Relaxed structures from a DFT study of a Ga vacancy near the interface of Al2O3 on GaN(0001)

They can include metastable forms and reference structures, such as a clean host or a free molecule. Learned potentials proposed many of the starting structures, and made any amorphous part.

A periodic cell (Al52Ga74H4N75O79, net moment 3 μB), relaxed in HSE06:
284
Lattice="11.4785 0 0 -0.4415 11.47 0 -0.3313 -0.3754 23.6772" pbc="T T T"
N 7.861 5.502 0.044
N 0.793 10.094 0.038
N 8.742 2.462 0.111
N 2.526 4.01 0.085
N 10.955 4.792 0.12
N 6.539 0.18 0.229
N 0.337 1.694 0.19
N 4.748 6.271 0.162
N 6.963 8.56 0.15
N 3.905 9.371 0.185
N 1.684 7.07 0.253
N 10.046 7.837 0.29
N 9.153 10.892 0.281
Ga 5.159 1.489 0.67
Ga 2.159 2.2 0.698
Ga 7.356 3.742 0.668
Ga 4.312 4.478 0.746
Ga 2.545 10.633 0.736
Ga 8.3 0.738 0.843
Ga 10.476 3.017 0.761
Ga 1.224 5.251 0.794
Ga 9.578 6.01 0.795
Ga 6.554 6.757 0.763
Ga 3.484 7.58 0.809
Ga 0.342 8.365 0.828
Ga 5.67 9.837 0.816
Ga 10.965 11.345 0.789
Ga 8.685 9.088 0.877
N 5.188 1.458 2.661
N 2.115 2.218 2.668
N 10.503 2.988 2.714
N 7.398 3.743 2.671
N 4.31 4.505 2.71
N 1.231 5.279 2.739
N 9.614 6.03 2.748
N 6.531 6.802 2.724
N 3.44 7.577 2.749
N 2.543 10.639 2.704
N 10.956 11.391 2.734
N 8.289 0.709 2.771
N 0.357 8.346 2.766
N 8.725 9.104 2.802
N 5.652 9.872 2.754
Ga 3.435 0.955 3.331
Ga 0.356 1.717 3.347
Ga 5.642 3.232 3.327
Ga 7.841 5.514 3.348
Ga 4.766 6.287 3.349
Ga 6.51 0.202 3.36
Ga 8.729 2.501 3.362
Ga 2.553 3.992 3.351
Ga 10.944 4.764 3.373
Ga 1.677 7.059 3.384
Ga 10.06 7.818 3.378
Ga 6.956 8.583 3.393
Ga 3.874 9.373 3.355
Ga 0.798 10.13 3.39
Ga 9.179 10.901 3.381
N 6.521 0.204 5.312
N 3.43 0.966 5.291
N 0.353 1.722 5.305
N 8.744 2.492 5.321
N 5.646 3.248 5.29
N 2.546 4.004 5.311
N 10.947 4.767 5.326
N 7.85 5.537 5.301
N 4.766 6.309 5.304
N 1.67 7.063 5.338
N 10.066 7.829 5.334
N 6.967 8.607 5.337
N 3.876 9.378 5.305
N 0.789 10.131 5.34
N 9.184 10.906 5.328
Ga 5.191 1.473 5.941
Ga 7.409 3.76 5.943
Ga 4.317 4.523 5.923
Ga 9.613 6.037 5.942
Ga 6.536 6.816 5.943
Ga 3.446 7.592 5.932
Ga 8.743 9.12 5.949
Ga 5.639 9.892 5.949
Ga 2.562 10.657 5.944
Ga 11.386 -0.05 5.963
Ga 8.291 0.705 5.953
Ga 2.108 2.225 5.968
Ga 10.512 2.986 5.972
Ga 1.227 5.274 5.969
Ga 0.349 8.343 5.961
N -0.082 -0.049 7.913
N 8.298 0.698 7.909
N 5.182 1.483 7.889
N 2.1 2.232 7.932
N 10.523 2.985 7.936
N 7.418 3.769 7.892
N 4.312 4.545 7.871
N 1.217 5.282 7.939
N 9.613 6.038 7.889
N 6.551 6.841 7.89
N 3.443 7.608 7.88
N 0.354 8.346 7.942
N 8.765 9.129 7.897
N 5.637 9.909 7.899
N 2.56 10.667 7.888
Ga 6.516 0.232 8.545
Ga 8.74 2.484 8.53
Ga 5.639 3.269 8.496
Ga 4.778 6.331 8.488
Ga 1.692 7.077 8.512
Ga 10.06 7.816 8.512
Ga 6.984 8.645 8.507
Ga 3.87 9.395 8.531
Ga 0.804 10.141 8.51
Ga 3.431 0.969 8.577
Ga 0.353 1.706 8.626
Ga 2.571 4.011 8.55
Ga 10.909 4.779 8.575
Ga 7.852 5.553 8.553
Ga 9.201 10.909 8.564
N 5.637 3.298 10.419
N 4.802 6.356 10.414
N 9.802 7.699 10.428
N 6.986 8.703 10.439
N 0.892 10.378 10.424
N 6.494 0.281 10.494
N 3.417 0.989 10.534
N 8.742 2.489 10.466
N 2.599 4.018 10.517
N 7.822 5.553 10.514
N 1.885 6.91 10.456
N 3.86 9.417 10.481
N 9.229 10.917 10.519
N 0.349 1.693 10.627
N 10.876 4.778 10.557
Ga 7.391 3.745 11.056
Ga 4.384 4.593 11.08
Ga 1.198 5.226 11.066
Ga 6.54 6.9 11.078
Ga 3.545 7.645 11.126
Ga 8.751 9.169 11.126
Ga 5.646 9.957 11.058
Ga 8.284 0.712 11.156
Ga 5.168 1.569 11.164
Ga 2.129 2.257 11.231
Ga 10.468 2.963 11.152
Ga 2.605 10.681 11.238
Ga -0.086 -0.133 11.317
Ga 9.538 5.996 11.334
H 8.335 0.655 12.694
O 6.651 7.408 12.836
O 4.832 1.968 12.925
O 7.32 3.393 12.877
O 4.766 4.79 12.924
O 1.071 5.06 12.879
O 3.921 7.508 12.907
O 9.128 8.97 12.917
O 5.37 9.977 12.875
O 1.835 2.503 13.074
O 10.374 3.023 13.077
O -0.177 10.76 13.064
O 2.609 10.891 13.104
O 9.034 6.102 13.151
O 0.202 7.851 13.537
Al 8.212 7.685 13.699
Al 5.606 3.323 13.754
Al 0.471 3.619 13.833
Al 5.351 8.359 13.824
Al 8.71 2.898 13.896
Al 4.033 6.069 13.947
Al 4.208 10.844 13.936
Al 0.822 6.376 14.049
Al 10.685 9.243 14.001
Al 1.606 -0.223 14.326
Al 2.812 2.471 14.58
O 8.644 1.314 14.739
O 2.456 6.151 14.805
O -0.325 5.168 14.859
O 6.981 8.617 14.87
O 5.504 0.461 15.007
O 4.126 3.622 15.021
Al 9.296 5.705 14.956
O 4.275 9.394 14.976
O 0.371 0.886 15.105
O 5.119 6.859 15.053
O 6.642 2.953 15.23
O 8.95 3.985 15.216
O 9.48 7.549 15.159
O 9.49 10.223 15.197
O 2.998 0.823 15.254
O 0.78 9.818 15.313
Al 10.133 0.489 15.363
O 1.34 3.193 15.41
Al 7.011 1.147 15.579
O 7.49 5.887 15.739
Al 8.009 9.615 15.939
Al 6.514 7.315 16.146
Al 7.444 4.177 16.336
Al 4.48 0.835 16.499
Al 2.41 6.46 16.545
O 7.28 11.078 16.529
Al 0.604 1.954 16.64
Al -0.184 4.996 16.646
Al 4.051 9.13 16.66
Al 4.35 3.955 16.758
O 10.323 1.366 16.87
O 0.752 6.385 16.939
O 2.552 8.2 16.852
Al 0.987 9.166 16.899
O 9.723 5.784 17.002
Al 9.589 7.571 17.039
O 7.954 8.288 17.13
O 6.143 1.397 17.195
O 3.82 2.362 17.306
O 5.919 4.472 17.42
O 5.304 8.027 17.358
O 10.783 8.849 17.427
O 3.952 10.735 17.448
O -0.082 3.493 17.541
O 3.252 5.208 17.457
O 8.5 3.776 17.807
Al 9.581 2.428 18.037
Al 7.159 0.334 18.056
O 1.495 1.381 18.12
O 1.557 9.858 18.502
Al 9.058 5.32 18.715
O 8.491 1.157 18.761
Al 3.3 2.318 18.989
O 9.695 7.203 19.017
Al 5.06 7.668 19.076
Al 10.274 9.279 19.105
Al 1.521 -0.022 19.22
Al 5.886 4.627 19.236
O 5.902 10.766 19.227
Al 4.079 10.643 19.346
O -0.635 10.997 19.313
Al 0.297 3.437 19.412
O 2.119 3.664 19.362
Al 2.923 5.308 19.388
O 3.737 8.804 19.434
O 8.686 10.098 19.371
O 10.555 2.163 19.536
O 10.701 4.933 19.489
O 4.645 6.006 19.461
O 1.673 6.635 19.479
O 3.388 0.6 19.605
Al 9.851 0.471 19.685
O 4.793 3.268 19.701
O 7.535 5.192 19.725
Al 1.932 8.439 19.659
Al -0.198 6.651 19.815
O 6.487 8.083 19.948
Al 7.109 9.669 19.859
O 0.107 8.49 20.086
O 1.571 -0.276 21.145
O 0.533 3.604 21.33
O 3.04 5.124 21.312
O 3.972 10.622 21.32
O 9.307 0.617 21.417
O 6.726 2.092 21.361
O 5.806 4.769 21.54
O 2.03 8.655 21.477
O 3.397 2.277 21.563
Al 5.233 2.939 21.571
O 8.959 3.853 21.595
O 10.784 6.317 21.564
O 7.234 9.751 21.631
Al 3.16 0.452 21.674
Al 7.603 5.127 21.658
O 8.018 6.918 21.735
O 4.823 7.645 21.753
O 10.027 9.259 21.753
Al 0.468 9.594 21.763
Al 8.344 2.129 21.899
Al 2.232 3.635 21.872
Al 10.605 4.519 21.907
Al 6.627 8.065 21.889
Al 4.476 5.896 21.971
Al 3.658 9.006 22.003
Al 9.628 7.523 22.139
Al 8.756 10.467 22.138
H -0.015 1.301 22.848
H 6.243 -0.223 22.887
H 1.346 6.723 22.912
N 3.093 0.516 23.654
N 5.258 2.871 23.657

A periodic cell (Al52Ga74H4N75O79, charge -1, net moment 2 μB), relaxed in HSE06:
284
Lattice="11.4785 0 0 -0.4415 11.47 0 -0.3313 -0.3754 23.6772" pbc="T T T"
N 7.863 5.5 0.041
N 0.793 10.094 0.033
N 8.744 2.459 0.109
N 2.528 4.008 0.083
N 10.956 4.791 0.113
N 6.964 8.559 0.146
N 6.54 0.179 0.227
N 0.338 1.693 0.187
N 4.75 6.269 0.157
N 1.686 7.069 0.246
N 3.907 9.371 0.181
N 10.047 7.836 0.285
N 9.153 10.89 0.276
Ga 5.16 1.488 0.673
Ga 2.16 2.198 0.7
Ga 7.358 3.741 0.67
Ga 4.313 4.478 0.748
Ga 2.545 10.632 0.736
Ga 8.302 0.736 0.844
Ga 10.478 3.017 0.761
Ga 1.225 5.25 0.792
Ga 9.581 6.008 0.794
Ga 6.555 6.755 0.763
Ga 3.485 7.578 0.807
Ga 0.344 8.364 0.825
Ga 5.671 9.835 0.817
Ga 10.965 11.344 0.788
Ga 8.687 9.085 0.876
N 5.19 1.458 2.66
N 2.116 2.218 2.666
N 10.505 2.987 2.711
N 7.399 3.742 2.669
N 4.311 4.505 2.707
N 1.232 5.278 2.732
N 9.616 6.029 2.743
N 6.533 6.801 2.721
N 3.442 7.576 2.743
N 2.545 10.639 2.699
N 10.956 11.391 2.73
N 8.29 0.708 2.769
N 0.358 8.346 2.758
N 8.726 9.104 2.797
N 5.654 9.871 2.751
Ga 3.436 0.955 3.336
Ga 5.643 3.233 3.332
Ga 6.511 0.201 3.364
Ga 0.358 1.716 3.351
Ga 8.731 2.501 3.365
Ga 2.553 3.993 3.357
Ga 10.947 4.764 3.377
Ga 7.843 5.514 3.351
Ga 4.767 6.288 3.354
Ga 1.679 7.059 3.384
Ga 10.063 7.817 3.38
Ga 6.958 8.582 3.396
Ga 3.875 9.371 3.359
Ga 0.8 10.129 3.392
Ga 9.181 10.9 3.385
N 6.522 0.204 5.311
N 3.431 0.967 5.29
N 0.355 1.722 5.304
N 8.746 2.493 5.319
N 5.646 3.249 5.29
N 2.546 4.007 5.309
N 10.949 4.768 5.323
N 7.851 5.538 5.299
N 4.765 6.31 5.302
N 1.672 7.063 5.325
N 10.068 7.828 5.327
N 6.969 8.607 5.335
N 3.877 9.378 5.302
N 0.792 10.132 5.333
N 9.186 10.906 5.327
Ga 5.191 1.473 5.948
Ga 7.411 3.761 5.948
Ga 4.316 4.526 5.933
Ga 9.616 6.038 5.948
Ga 3.439 7.591 5.948
Ga 11.392 -0.052 5.969
Ga 8.293 0.705 5.958
Ga 2.111 2.23 5.976
Ga 10.516 2.989 5.978
Ga 1.23 5.283 5.986
Ga 6.534 6.815 5.95
Ga 0.356 8.34 5.97
Ga 8.748 9.117 5.954
Ga 5.639 9.89 5.956
Ga 2.563 10.656 5.951
N -0.077 -0.05 7.914
N 8.301 0.699 7.909
N 5.184 1.484 7.891
N 2.104 2.235 7.934
N 10.525 2.984 7.935
N 7.419 3.77 7.892
N 4.312 4.546 7.872
N 1.217 5.287 7.935
N 9.616 6.039 7.888
N 6.552 6.84 7.889
N 3.441 7.611 7.878
N 0.358 8.346 7.921
N 8.769 9.127 7.896
N 5.641 9.909 7.899
N 2.562 10.667 7.888
Ga 6.517 0.23 8.549
Ga 8.744 2.487 8.534
Ga 5.637 3.273 8.503
Ga 4.77 6.339 8.504
Ga 10.08 7.817 8.518
Ga 6.989 8.643 8.51
Ga 3.868 9.387 8.54
Ga 0.806 10.124 8.519
Ga 3.429 0.968 8.585
Ga 0.358 1.705 8.629
Ga 2.564 4.024 8.568
Ga 10.922 4.785 8.582
Ga 7.856 5.557 8.558
Ga 1.693 7.083 8.62
Ga 9.206 10.907 8.565
N 5.64 3.298 10.423
N 4.814 6.361 10.419
N 9.812 7.705 10.425
N 6.996 8.702 10.44
N 0.891 10.368 10.425
N 6.498 0.276 10.496
N 3.418 0.984 10.54
N 8.747 2.492 10.469
N 2.595 4.014 10.525
N 7.829 5.553 10.515
N 1.765 7.029 10.495
N 3.867 9.407 10.482
N 9.231 10.921 10.519
N 0.352 1.69 10.627
N 10.891 4.778 10.554
Ga 1.231 5.334 11.038
Ga 5.639 9.944 11.05
Ga 10.482 2.977 11.141
Ga 7.394 3.75 11.055
Ga 4.375 4.604 11.069
Ga 6.533 6.898 11.074
Ga 3.442 7.606 11.094
Ga 8.762 9.168 11.119
Ga 8.287 0.713 11.153
Ga 5.168 1.567 11.16
Ga 2.132 2.27 11.227
Ga 2.605 10.663 11.229
Ga -0.078 -0.136 11.308
Ga 9.556 5.997 11.313
H 8.342 0.666 12.693
O 6.657 7.407 12.836
O 4.853 1.954 12.929
O 7.324 3.401 12.881
O 4.759 4.782 12.925
O 1.062 5.069 12.865
O 3.924 7.504 12.885
O 9.129 8.982 12.92
O 5.383 9.978 12.873
O 1.834 2.506 13.082
O 10.375 3.026 13.075
O 9.044 6.109 13.143
O -0.179 10.777 13.07
O 2.61 10.905 13.106
O 0.195 7.879 13.635
Al 5.606 3.325 13.746
Al 8.215 7.688 13.69
Al 0.472 3.633 13.814
Al 5.341 8.351 13.8
Al 8.718 2.898 13.886
Al 4.024 6.076 13.929
Al 4.215 10.84 13.92
Al 0.823 6.381 14.03
Al 10.676 9.275 13.992
Al 1.613 -0.197 14.321
Al 2.799 2.492 14.588
O 8.64 1.32 14.745
O 2.45 6.15 14.805
O -0.332 5.183 14.857
Al 9.293 5.705 14.939
O 6.973 8.618 14.87
O 5.495 0.451 15.011
O 4.123 3.623 15.027
O 5.111 6.856 15.047
O 4.266 9.389 14.963
O 0.359 0.912 15.092
O 6.632 2.953 15.235
O 8.948 3.984 15.212
O 9.443 7.539 15.169
O 9.491 10.225 15.202
O 2.984 0.851 15.268
O 0.803 9.877 15.344
Al 10.13 0.493 15.36
O 1.326 3.216 15.418
Al 7.001 1.148 15.574
O 7.48 5.88 15.75
Al 8.004 9.61 15.934
Al 6.505 7.313 16.132
Al 7.444 4.172 16.335
Al 4.468 0.835 16.494
Al 2.403 6.448 16.544
O 7.277 11.077 16.524
Al 0.599 1.952 16.634
Al -0.187 4.98 16.635
Al 4.04 9.123 16.643
Al 4.355 3.953 16.758
O 10.323 1.343 16.881
O 2.541 8.191 16.855
Al 0.992 9.181 16.902
O 9.724 5.78 17.011
O 0.764 6.337 16.993
Al 9.579 7.566 17.031
O 7.949 8.295 17.14
O 6.136 1.391 17.196
O 3.822 2.364 17.314
O 5.921 4.464 17.429
O 5.296 8.025 17.351
O 10.791 8.832 17.423
O 3.943 10.728 17.442
O -0.106 3.479 17.544
O 3.265 5.21 17.462
O 8.499 3.766 17.808
Al 7.157 0.33 18.049
Al 9.586 2.423 18.035
O 1.487 1.381 18.121
O 1.562 9.859 18.511
Al 9.06 5.312 18.712
O 8.487 1.152 18.762
Al 3.304 2.32 18.994
O 9.696 7.203 19.024
Al 5.059 7.665 19.067
Al 10.272 9.264 19.101
Al 1.517 -0.021 19.219
Al 5.888 4.624 19.238
O 5.899 10.759 19.219
Al 4.074 10.638 19.334
O -0.637 10.986 19.311
Al 0.295 3.427 19.409
O 2.117 3.662 19.358
Al 2.924 5.306 19.384
O 3.737 8.799 19.437
O 8.686 10.092 19.37
O 10.553 2.154 19.542
O 10.698 4.923 19.501
O 4.648 6.004 19.468
O 1.679 6.633 19.498
O 3.387 0.599 19.603
Al 9.849 0.462 19.679
O 4.795 3.266 19.709
O 7.538 5.188 19.726
Al 1.934 8.436 19.66
Al -0.193 6.645 19.809
Al 7.108 9.662 19.849
O 6.484 8.077 19.944
O 0.109 8.487 20.086
O 1.568 -0.273 21.144
O 0.535 3.596 21.329
O 3.043 5.116 21.312
O 3.972 10.621 21.317
O 9.305 0.612 21.414
O 6.727 2.088 21.362
O 5.809 4.767 21.54
O 2.031 8.66 21.477
O 3.396 2.274 21.56
Al 5.235 2.937 21.575
O 8.96 3.849 21.593
O 10.788 6.315 21.562
O 7.233 9.747 21.623
Al 3.161 0.449 21.672
Al 7.605 5.125 21.659
O 8.019 6.917 21.732
O 10.026 9.257 21.749
O 4.824 7.644 21.752
Al 0.467 9.594 21.76
Al 8.346 2.125 21.897
Al 2.233 3.631 21.874
Al 10.607 4.517 21.898
Al 6.627 8.063 21.886
Al 4.477 5.894 21.966
Al 3.66 9.007 22.001
Al 9.63 7.521 22.134
Al 8.754 10.463 22.134
H -0.012 1.301 22.846
H 6.243 -0.223 22.885
H 1.347 6.721 22.906
N 3.094 0.514 23.652
N 5.258 2.87 23.655

A periodic cell (Al52Ga74H4N75O79, charge -2, net moment 1 μB), relaxed in HSE06:
284
Lattice="11.4785 0 0 -0.4415 11.47 0 -0.3313 -0.3754 23.6772" pbc="T T T"
N 7.802 5.469 0.04
N 0.745 10.065 0.019
N 8.69 2.429 0.113
N 2.482 3.988 0.062
N 10.899 4.772 0.069
N 6.907 8.531 0.143
N 6.489 0.151 0.222
N 0.291 1.672 0.173
N 4.693 6.245 0.168
N 1.633 7.047 0.239
N 3.849 9.338 0.164
N 9.983 7.812 0.29
N 9.101 10.868 0.267
Ga 5.107 1.457 0.668
Ga 2.114 2.179 0.684
Ga 10.431 3.004 0.74
Ga 7.306 3.713 0.673
Ga 4.26 4.449 0.747
Ga 2.493 10.603 0.729
Ga 8.252 0.709 0.844
Ga 1.164 5.224 0.764
Ga 9.53 5.976 0.779
Ga 6.505 6.727 0.765
Ga 3.428 7.553 0.812
Ga 0.287 8.337 0.816
Ga 5.613 9.809 0.806
Ga 10.918 11.321 0.773
Ga 8.631 9.066 0.876
N 5.152 1.438 2.655
N 2.083 2.201 2.653
N 10.471 2.971 2.694
N 7.361 3.723 2.668
N 4.275 4.486 2.705
N 1.196 5.259 2.711
N 9.58 6.007 2.731
N 6.496 6.783 2.72
N 3.406 7.559 2.742
N 0.321 8.328 2.748
N 5.614 9.853 2.74
N 2.509 10.619 2.692
N 10.923 11.374 2.715
N 8.253 0.689 2.765
N 8.688 9.089 2.793
Ga 3.398 0.937 3.333
Ga 0.324 1.701 3.341
Ga 5.606 3.214 3.331
Ga 6.476 0.181 3.362
Ga 8.7 2.483 3.358
Ga 2.515 3.978 3.351
Ga 10.915 4.748 3.369
Ga 7.811 5.497 3.35
Ga 4.731 6.27 3.356
Ga 1.642 7.039 3.377
Ga 10.027 7.798 3.372
Ga 6.921 8.567 3.393
Ga 3.839 9.354 3.361
Ga 0.764 10.11 3.386
Ga 9.149 10.885 3.379
N 6.502 0.192 5.306
N 3.407 0.956 5.287
N 0.336 1.713 5.294
N 8.727 2.482 5.309
N 5.624 3.237 5.286
N 2.527 3.997 5.304
N 10.937 4.759 5.312
N 7.833 5.528 5.294
N 4.745 6.3 5.301
N 1.657 7.051 5.313
N 10.05 7.818 5.312
N 6.947 8.599 5.324
N 3.858 9.366 5.302
N 0.771 10.121 5.323
N 9.168 10.901 5.314
Ga 5.172 1.461 5.945
Ga 7.394 3.751 5.944
Ga 4.297 4.517 5.937
Ga 6.518 6.809 5.949
Ga 8.732 9.108 5.948
Ga 11.373 -0.063 5.965
Ga 8.277 0.695 5.956
Ga 2.09 2.223 5.978
Ga 10.498 2.983 5.971
Ga 1.216 5.279 5.99
Ga 9.605 6.031 5.951
Ga 3.419 7.579 5.958
Ga 0.339 8.325 5.973
Ga 5.622 9.879 5.962
Ga 2.542 10.642 5.951
N -0.082 -0.053 7.908
N 8.294 0.7 7.904
N 5.175 1.476 7.884
N 2.096 2.239 7.938
N 10.519 2.983 7.924
N 7.411 3.759 7.882
N 4.309 4.545 7.877
N 1.228 5.295 7.934
N 9.624 6.028 7.876
N 6.552 6.844 7.881
N 3.443 7.606 7.887
N 0.368 8.334 7.904
N 8.762 9.139 7.868
N 5.64 9.908 7.902
N 2.559 10.658 7.885
Ga 8.742 2.484 8.535
Ga 5.632 3.264 8.498
Ga 7.861 5.555 8.539
Ga 4.778 6.34 8.512
Ga 7.005 8.646 8.52
Ga 3.873 9.382 8.547
Ga 0.796 10.104 8.511
Ga 6.515 0.231 8.553
Ga 3.421 0.959 8.574
Ga 0.342 1.705 8.624
Ga 2.56 4.035 8.584
Ga 10.941 4.784 8.578
Ga 10.071 7.826 8.566
Ga 9.198 10.901 8.565
Ga 1.693 7.091 8.662
N 5.639 3.28 10.417
N 4.867 6.354 10.43
N 9.968 7.797 10.404
N 7.014 8.724 10.446
N 0.904 10.374 10.409
N 6.501 0.292 10.501
N 3.415 0.972 10.527
N 8.752 2.488 10.47
N 2.609 4.02 10.546
N 10.944 4.779 10.545
N 7.846 5.531 10.48
N 1.856 7.017 10.534
N 3.896 9.409 10.493
N 9.231 10.928 10.519
N 0.335 1.705 10.623
Ga 7.4 3.754 11.028
Ga 6.601 6.909 11.049
Ga 4.398 4.601 11.06
Ga 1.256 5.364 11.118
Ga 9.626 6.124 11.108
Ga 3.523 7.604 11.124
Ga 8.865 9.113 11.078
Ga 5.671 9.954 11.05
Ga 8.299 0.707 11.171
Ga 5.155 1.563 11.159
Ga 2.125 2.265 11.179
Ga 10.468 3.009 11.157
Ga 2.616 10.647 11.218
Ga -0.071 -0.133 11.272
H 8.338 0.638 12.714
O 7.284 3.342 12.844
O 6.733 7.426 12.831
O 4.774 1.951 12.943
O 4.873 4.767 12.914
O 9.147 6.205 12.93
O 4.12 7.548 12.914
O 5.453 10.04 12.888
O 1.825 2.447 13.036
O 1.132 5.094 12.963
O 9.204 9.022 12.952
O -0.098 10.773 13.039
O 10.334 3.085 13.118
O 2.652 10.86 13.098
Al 8.265 7.721 13.647
Al 5.621 3.292 13.745
Al 0.529 3.586 13.797
Al 5.491 8.435 13.811
Al 8.634 3.03 13.947
Al 4.315 6.109 13.914
O 0.067 7.72 13.896
Al 4.25 10.86 13.93
Al 10.769 9.313 13.963
Al 1.66 -0.208 14.312
Al 0.989 6.339 14.29
Al 2.886 2.42 14.474
Al 9.62 5.722 14.52
O 2.764 6.148 14.741
O 8.688 1.459 14.8
O -0.316 4.943 14.849
O 7.02 8.693 14.892
O 5.539 0.481 15.019
O 4.174 3.532 15.01
O 4.341 9.385 14.979
O 0.425 0.905 15.106
O 8.619 4.421 15.061
O 5.454 6.724 15.11
O 3.043 0.789 15.216
O 6.686 3.004 15.244
O 9.146 7.272 15.202
O 9.545 10.296 15.187
Al 10.183 0.578 15.344
O 0.814 9.839 15.302
O 1.449 3.172 15.378
Al 7.02 1.229 15.609
Al 8.032 9.756 15.887
O 0.893 6.431 16.314
Al 6.627 7.428 16.345
Al 7.38 4.311 16.442
Al 2.601 6.471 16.45
Al 4.473 0.836 16.493
O 7.303 11.196 16.508
Al 0.687 2.002 16.641
Al -0.053 5.008 16.627
Al 4.257 3.877 16.738
Al 4.053 9.171 16.657
O 10.378 1.49 16.837
O 2.599 8.186 16.844
Al 0.943 9.043 16.831
Al 9.389 7.44 17.032
O 7.557 6.068 17.063
O 6.102 1.416 17.221
O 10.026 5.793 17.216
O 7.995 8.566 17.166
O 3.743 2.307 17.315
O 5.8 4.32 17.427
O 3.175 5.152 17.448
O 5.282 8.091 17.395
O 10.753 8.652 17.364
O 3.927 10.748 17.459
O 0.123 3.569 17.582
O 8.518 3.727 17.73
Al 7.112 0.334 18.059
O 1.508 1.342 18.131
Al 9.532 2.381 18.06
O 1.495 9.781 18.443
Al 8.838 5.369 18.583
O 8.473 1.115 18.763
Al 3.219 2.257 18.996
Al 10.184 9.191 19.015
O 9.518 7.245 19.093
Al 4.999 7.641 19.087
Al 1.47 -0.099 19.17
Al 5.791 4.57 19.215
O 5.868 10.737 19.216
O -0.689 10.937 19.185
O 1.527 6.582 19.334
Al 0.24 3.452 19.435
O 2.086 3.628 19.426
Al 2.84 5.284 19.375
O 4.565 5.974 19.424
O 3.666 8.768 19.444
O 8.657 10.087 19.442
Al 4.041 10.607 19.359
O 10.549 2.121 19.508
O 3.344 0.541 19.624
O 10.548 4.879 19.626
Al 1.839 8.387 19.618
Al 9.835 0.416 19.685
O 4.728 3.209 19.72
O 7.432 5.075 19.746
Al -0.37 6.623 19.817
O 6.432 8.05 19.947
Al 7.07 9.63 19.851
O 0.023 8.46 20.056
O 1.059 11.128 21.103
O 0.475 3.562 21.337
O 2.949 5.146 21.302
O 3.916 10.571 21.322
O 9.278 0.594 21.413
O 6.662 2.024 21.37
O 1.958 8.58 21.444
O 3.332 2.236 21.565
Al 5.175 2.89 21.575
O 8.875 3.799 21.608
O 5.714 4.725 21.562
Al 7.522 5.071 21.646
O 10.737 6.332 21.589
O 7.174 9.717 21.629
Al 3.093 0.407 21.655
O 7.946 6.869 21.731
O 4.764 7.601 21.737
Al 0.395 9.534 21.741
Al 2.177 3.612 21.841
Al 10.523 4.509 21.811
O 9.973 9.227 21.771
Al 8.284 2.089 21.906
Al 6.567 8.029 21.888
Al 4.404 5.861 21.988
Al 3.584 8.953 21.982
Al 9.549 7.5 22.143
Al 8.702 10.436 22.123
H -0.06 1.285 22.832
H 6.194 -0.247 22.881
H 1.297 6.705 22.899
N 3.039 0.482 23.638
N 5.205 2.837 23.657
